Relaxed structures from a DFT study of a free-standing (001) film of 6 cation layers cut from polar orthorhombic (Pca21) ZrO2; polar axis c, at -1.5% biaxial strain, bare, faces named by its polarization as cut

They can include metastable forms, forms that only their symmetry keeps from distorting, and reference structures, such as a clean host or a free molecule. Many lattices were held, and may come from another functional. Learned potentials proposed many of the starting structures, and made any amorphous part.

A bulk crystal (ZrO2), relaxed in r2SCAN+rVV10 with the lattice of the film's plane held:
{"group": "Pca2_1", "cell": {"a": 5.194, "b": 4.986, "c": 5.136}, "sites": [["O", "4a", 0.1297, 0.9258, 0.3896], ["O", "4a", 0.2366, 0.4577, 0.0052], ["Zr", "4a", 0.0316, 0.7315, 0.7562]]}

A film (24 O and 12 Zr atoms), relaxed in r2SCAN+rVV10:
36
Lattice="4.9863 0 0 0 5.1941 0 0 0 29.1" pbc="T T F"
O 2.506 1.231 7.022
O 0.012 3.828 7.022
Zr 3.744 2.523 7.959
Zr 1.251 5.12 7.958
O 0.027 1.248 8.888
O 2.52 3.845 8.888
O 2.537 1.276 9.642
O 0.044 3.873 9.642
Zr 3.813 0.005 10.61
Zr 1.319 2.602 10.609
O 0.066 1.303 11.601
O 2.559 3.9 11.601
O 2.561 1.306 12.24
O 0.068 3.903 12.24
Zr 1.318 0.005 13.239
Zr 3.811 2.602 13.24
O 0.073 1.307 14.245
O 2.566 3.904 14.245
O 2.566 1.307 14.856
O 0.073 3.904 14.856
Zr 3.811 0.006 15.861
Zr 1.318 2.603 15.861
O 0.066 1.31 16.861
O 2.559 3.907 16.861
O 2.557 1.311 17.5
O 0.063 3.908 17.5
Zr 1.311 0.017 18.492
Zr 3.804 2.614 18.492
O 0.044 1.296 19.459
O 2.537 3.893 19.459
O 2.524 1.278 20.212
O 0.031 3.875 20.212
Zr 1.26 2.559 21.141
Zr 3.753 5.156 21.141
O 0.019 1.266 22.078
O 2.512 3.863 22.078
